Relaxed surfaces of GdCo2 (Fd-3m)

Miller indices refer to the conventional cell with roughly a = 7.2 Å. A slab's termination, or an adsorbate's site, needn't be the most stable one. Unless it was free, the lattice is the bulk crystal's, which may come from another functional.

A (111) slab (24 Co and 12 Gd atoms, net moment 57 μB), relaxed in r2SCAN:
36
Lattice="5.0997 0 0 0 8.833 0 0 0 27.8717" pbc="T T F"
Co 3.825 2.222 8.14
Gd 1.275 3.786 8.084
Gd 3.825 8.013 8.095
Co 0.089 1.398 9.727
Co 2.461 1.398 9.727
Co 3.825 3.854 9.727
Co 0.016 5.92 9.715
Co 2.534 5.92 9.715
Co 1.275 8.032 9.702
Gd 1.275 3.683 11.301
Gd 3.825 8.093 11.287
Co 1.275 0.752 11.899
Co 3.825 5.135 11.94
Gd 3.825 2.201 12.378
Gd 1.275 6.63 12.377
Co 0.01 0.006 13.927
Co 2.54 0.006 13.927
Co 1.275 2.208 13.936
Co 0.01 4.411 13.945
Co 2.54 4.411 13.945
Co 3.825 6.625 13.936
Gd 3.825 2.215 15.494
Gd 1.275 6.62 15.495
Co 3.825 8.114 15.932
Co 1.275 3.664 15.973
Gd 1.275 0.733 16.571
Gd 3.825 5.156 16.584
Co 3.825 0.562 18.145
Co 0.089 3.018 18.144
Co 2.461 3.018 18.144
Co 1.275 5.218 18.17
Co 0.016 7.329 18.157
Co 2.534 7.329 18.157
Co 3.825 2.194 19.732
Gd 1.275 0.63 19.788
Gd 3.825 5.236 19.777

A (111) slab (12 Co and 6 Gd atoms, net moment 28.6 μB), relaxed in r2SCAN with the first 8 atoms held:
18
Lattice="5.0997 0 0 -2.5499 4.4165 0 0 0 27.3512" pbc="T T F"
Gd -1.275 3.68 11.333
Co 3.825 0.736 11.854
Gd 1.275 2.208 12.374
Co 0 0 13.936
Co 2.55 0 13.936
Co -1.275 2.208 13.936
Gd 1.275 2.208 15.497
Co -1.275 3.68 16.018
Co 1.275 2.208 8.099
Gd -1.275 3.68 8.063
Co -0.052 1.442 9.753
Co 2.601 1.442 9.753
Co 1.275 3.74 9.753
Gd 3.825 0.736 16.616
Co 1.275 0.725 18.223
Co -0.01 2.95 18.223
Co 2.56 2.95 18.223
Gd 3.825 0.736 19.798

A (311) slab (40 Co and 20 Gd atoms, net moment 94.5 μB), relaxed in r2SCAN:
60
Lattice="8.833 0 0 2.9443 9.7652 0 0 0 26.2526" pbc="T T F"
Co 5.06 5.044 8.027
Gd 10.16 6.281 8.005
Gd 8.525 1.534 8.05
Gd 5.162 2.252 8.526
Gd 6.839 7.34 8.615
Co 7.426 4.361 8.743
Co 3.922 6.862 8.95
Co 9.312 9.179 8.901
Co 2.339 1.908 8.999
Co 3.011 4.265 9.006
Co 4.576 9.361 9.007
Co 9.571 3.847 9.683
Co 11.276 8.583 9.687
Gd 5.414 4.981 10.633
Gd 3.892 0.129 10.663
Co 6.73 0.749 10.793
Co 7.466 3.023 10.786
Co 8.264 5.575 10.816
Co 8.911 7.852 10.806
Co 4.638 7.949 11.038
Gd 0.812 1.134 11.139
Co 3.132 3.032 11.05
Gd 2.355 5.976 11.144
Co 5.258 2.372 11.97
Co 6.763 7.27 11.977
Gd 9.559 3.811 12.799
Gd 11.028 8.685 12.761
Co 2.917 1.763 13.125
Co 7.344 1.782 13.121
Co 3.68 4.217 13.126
Co 4.444 6.671 13.127
Co 8.849 6.652 13.132
Co 5.153 9.099 13.126
Gd 6.634 4.622 13.453
Gd 8.11 9.513 13.491
Co 0.598 1.163 14.276
Co 2.103 6.061 14.283
Gd 5.006 2.458 15.109
Gd 6.549 7.3 15.113
Co 2.722 0.484 15.215
Co 4.229 5.401 15.202
Co 7.282 0.582 15.446
Co 7.93 2.859 15.437
Co 8.728 5.411 15.467
Co 9.464 7.685 15.46
Gd 1.946 3.452 15.619
Gd 3.468 8.304 15.589
Co 6.622 4.586 16.57
Co 7.862 9.616 16.566
Co 4.35 4.169 17.247
Co 5.729 8.838 17.245
Co 3.439 1.572 17.303
Co 5.022 6.526 17.253
Co 9.826 9.02 17.352
Co 8.768 4.072 17.509
Gd 0.522 1.094 17.638
Gd 2.199 6.181 17.727
Gd 6.034 2.153 18.248
Co 2.301 3.39 18.225
Gd 7.669 6.899 18.202

A (100) slab (24 Co and 12 Gd atoms, net moment 58.5 μB), relaxed in r2SCAN:
36
Lattice="7.2121 0 0 0 7.2121 0 0 0 26.1981" pbc="T T F"
Gd 0.902 6.311 7.706
Co 0.083 1.676 8.787
Co 1.721 3.733 8.787
Co 3.478 5.493 8.79
Co 5.537 7.129 8.79
Gd 3.139 1.33 8.939
Gd 5.876 4.079 8.939
Co 5.423 1.79 10.444
Co 3.592 3.619 10.444
Co 1.731 5.488 10.363
Co 0.072 7.134 10.363
Gd 0.902 2.705 11.181
Gd 4.508 6.311 11.206
Co 1.871 0.06 12.158
Co 3.614 1.81 12.179
Co 5.401 3.599 12.179
Co 7.144 5.349 12.158
Gd 6.377 0.902 13.099
Gd 2.638 4.508 13.099
Co 1.871 1.743 14.04
Co 7.144 3.666 14.04
Co 5.401 5.416 14.019
Co 3.614 7.205 14.019
Gd 4.508 2.705 14.992
Gd 0.902 6.311 15.017
Co 5.423 0.013 15.755
Co 0.072 1.882 15.835
Co 1.731 3.528 15.835
Co 3.592 5.396 15.755
Gd 3.139 0.473 17.259
Gd 5.876 4.936 17.259
Co 0.083 0.127 17.412
Co 5.537 1.886 17.409
Co 3.478 3.523 17.409
Co 1.721 5.282 17.412
Gd 0.902 2.705 18.492

A (331) slab (56 Co and 28 Gd atoms, net moment 136.3 μB), relaxed in r2SCAN with the first 30 atoms held:
84
Lattice="5.0997 0 0 0 22.2291 0 0 0 26.962" pbc="T T F"
Co 0 1.755 11.826
Co 2.55 1.755 11.826
Co 1.275 7.312 11.826
Co 0 12.87 11.826
Co 2.55 12.87 11.826
Co 3.825 18.427 11.826
Gd 1.275 10.237 12.447
Gd 3.825 21.352 12.447
Co 3.825 3.802 12.654
Co 1.275 14.917 12.654
Gd 3.825 8.482 12.861
Gd 1.275 19.597 12.861
Co 1.275 0.292 13.481
Co 0 5.85 13.481
Co 2.55 5.85 13.481
Co 3.825 11.407 13.481
Co 0 16.964 13.481
Co 2.55 16.964 13.481
Gd 1.275 3.217 14.101
Gd 3.825 14.332 14.101
Co 1.275 7.897 14.308
Co 3.825 19.012 14.308
Gd 3.825 1.462 14.515
Gd 1.275 12.577 14.515
Co 3.825 4.387 15.136
Co 0 9.945 15.136
Co 2.55 9.945 15.136
Co 1.275 15.502 15.136
Co 0 21.059 15.136
Co 2.55 21.059 15.136
Gd 3.825 7.337 7.77
Gd 1.275 18.471 7.793
Co 3.825 3.128 7.985
Co 0.019 4.883 8.679
Co 2.531 4.883 8.679
Gd 3.825 13.27 8.847
Co 0.029 15.886 8.813
Co 2.521 15.886 8.813
Gd 1.275 2.129 8.908
Co 3.825 10.06 8.917
Co 1.275 21.164 8.951
Gd 3.825 0.035 9.2
Gd 1.275 11.12 9.21
Co 1.275 6.788 9.304
Co 3.825 17.822 9.285
Co 1.275 14.209 10.134
Co 2.613 19.785 10.149
Co 5.036 19.785 10.149
Co 3.825 3.112 10.246
Co 0.057 8.711 10.158
Co 2.493 8.711 10.158
Gd 3.825 6.182 10.802
Gd 1.275 17.285 10.819
Co 3.825 10.956 11.029
Co 1.275 22.05 11.051
Gd 1.275 4.36 11.227
Gd 3.825 15.444 11.232
Gd 3.825 7.37 15.73
Gd 1.275 18.454 15.734
Co 1.275 0.765 15.911
Co 3.825 11.858 15.933
Gd 1.275 5.529 16.143
Gd 3.825 16.632 16.16
Co 3.825 19.702 16.716
Co 2.613 3.029 16.813
Co 5.036 3.029 16.813
Co 1.275 8.605 16.828
Co 0.057 14.103 16.804
Co 2.493 14.103 16.804
Co 3.825 4.992 17.677
Co 1.275 16.027 17.658
Gd 3.825 0.55 17.762
Gd 1.275 11.694 17.752
Co 1.275 1.65 18.011
Co 3.825 12.754 18.045
Co 0.029 6.928 18.149
Co 2.521 6.928 18.149
Gd 3.825 9.544 18.115
Gd 1.275 20.685 18.054
Co 0.019 17.931 18.283
Co 2.531 17.931 18.283
Co 3.825 19.686 18.977
Gd 1.275 4.344 19.169
Gd 3.825 15.478 19.192

A (211) slab (28 Co and 14 Gd atoms, net moment 66.3 μB), relaxed in r2SCAN with the first 14 atoms held:
42
Lattice="5.0997 0 0 0 12.4917 0 0 0 25.6851" pbc="T T F"
Co 0 10.41 11.37
Co 2.55 10.41 11.37
Gd 3.825 0.52 12.106
Co 1.275 2.082 12.106
Gd 3.825 3.643 12.106
Co 3.825 8.328 12.106
Co 0 6.246 12.843
Co 2.55 6.246 12.843
Co 1.275 4.164 13.579
Gd 1.275 8.848 13.579
Co 3.825 10.41 13.579
Gd 1.275 11.971 13.579
Co 0 2.082 14.315
Co 2.55 2.082 14.315
Gd 1.275 3.619 7.546
Co 3.825 2.321 8.059
Co 0.035 6.106 8.65
Co 2.515 6.106 8.65
Gd 3.825 8.74 8.801
Gd 3.825 12.113 8.91
Co 3.825 4.244 9.175
Co 1.275 10.537 9.447
Co 0.066 2.083 9.873
Co 2.484 2.083 9.873
Co 1.275 0.057 10.56
Gd 1.275 4.677 10.637
Gd 1.275 7.864 10.641
Co 3.825 6.326 10.72
Gd 3.825 4.654 15.033
Co 1.275 6.21 14.963
Gd 3.825 7.847 15.051
Co 3.825 12.395 15.182
Co 2.561 10.413 15.83
Co 5.089 10.413 15.83
Co 3.825 1.955 16.274
Co 1.275 8.52 16.56
Gd 1.275 0.194 16.84
Gd 1.275 3.636 16.809
Co 0.059 6.474 17.06
Co 2.491 6.474 17.06
Co 3.825 4.724 17.722
Gd 3.825 8.961 18.031

A (210) slab (56 Co and 28 Gd atoms, net moment 135.1 μB), relaxed in r2SCAN with the first 32 atoms held:
84
Lattice="8.833 0 0 -2.9443 13.1674 0 0 0 26.6687" pbc="T T F"
Gd 5.889 2.304 11.319
Gd 0 8.888 11.319
Co 0 1.975 11.722
Co 5.889 5.267 11.722
Co 2.944 8.559 11.722
Co 0 11.851 11.722
Gd 2.944 1.646 12.125
Gd 5.889 8.23 12.125
Co -0.736 6.255 12.528
Co 3.68 6.255 12.528
Co -2.208 12.838 12.528
Co 2.208 12.838 12.528
Gd 1.472 4.279 12.931
Gd 4.416 10.863 12.931
Co 7.361 0.658 13.334
Co 4.416 3.95 13.334
Co 1.472 7.242 13.334
Co -1.472 10.534 13.334
Gd 7.361 3.621 13.738
Gd 1.472 10.205 13.738
Co 0.736 1.646 14.141
Co 5.153 1.646 14.141
Co -0.736 8.23 14.141
Co 3.68 8.23 14.141
Gd 5.889 6.255 14.544
Gd 0 12.838 14.544
Co 2.944 2.633 14.947
Co 0 5.925 14.947
Co 5.889 9.217 14.947
Co 2.944 12.509 14.947
Gd 2.944 5.596 15.35
Gd 5.889 12.18 15.35
Gd 0.385 4.576 7.86
Co 7.961 0.307 8.017
Co 7.035 7.038 7.957
Gd -0.563 10.053 7.977
Gd 2.845 11.285 8.113
Co 5.872 1.115 8.731
Gd 5.986 4.267 8.728
Co 3.055 4.274 8.848
Co 0.223 7.679 8.761
Co 5.796 11.174 8.808
Gd 4.244 7.3 9.029
Gd 1.763 0.32 9.187
Co 8.233 2.28 9.291
Co 3.846 2.217 9.441
Co 6.551 8.798 9.43
Co 2.041 8.945 9.486
Co 1.423 3.162 10.062
Co 4.372 9.885 10.141
Co 1.486 13.053 10.125
Co 7.373 6.429 10.157
Gd 1.574 6.166 10.522
Gd 4.539 12.846 10.541
Co -0.719 4.259 10.86
Co 2.203 10.845 10.864
Co -2.059 10.937 10.913
Co 3.822 4.368 10.985
Co 5.011 3.533 15.684
Co 0.719 3.642 15.808
Co -0.886 10.131 15.756
Co 3.686 10.223 15.805
Gd 7.259 1.734 16.147
Gd 1.35 8.222 16.127
Co 1.46 1.472 16.511
Co 4.403 8.015 16.544
Co 1.517 11.183 16.527
Co 7.41 4.738 16.607
Co 4.987 5.683 17.228
Co 3.848 12.123 17.182
Co -0.662 12.27 17.239
Co 0.6 5.62 17.378
Gd 7.07 7.581 17.482
Gd 4.589 0.6 17.64
Co 5.778 3.626 17.821
Co 8.61 0.221 17.908
Gd 2.847 3.633 17.941
Co 2.961 6.786 17.937
Co 0.093 9.894 17.86
Gd 3.044 9.783 18.556
Co 1.798 0.863 18.712
Co 0.872 7.594 18.652
Gd -2.381 11.015 18.692
Gd -0.385 3.324 18.809
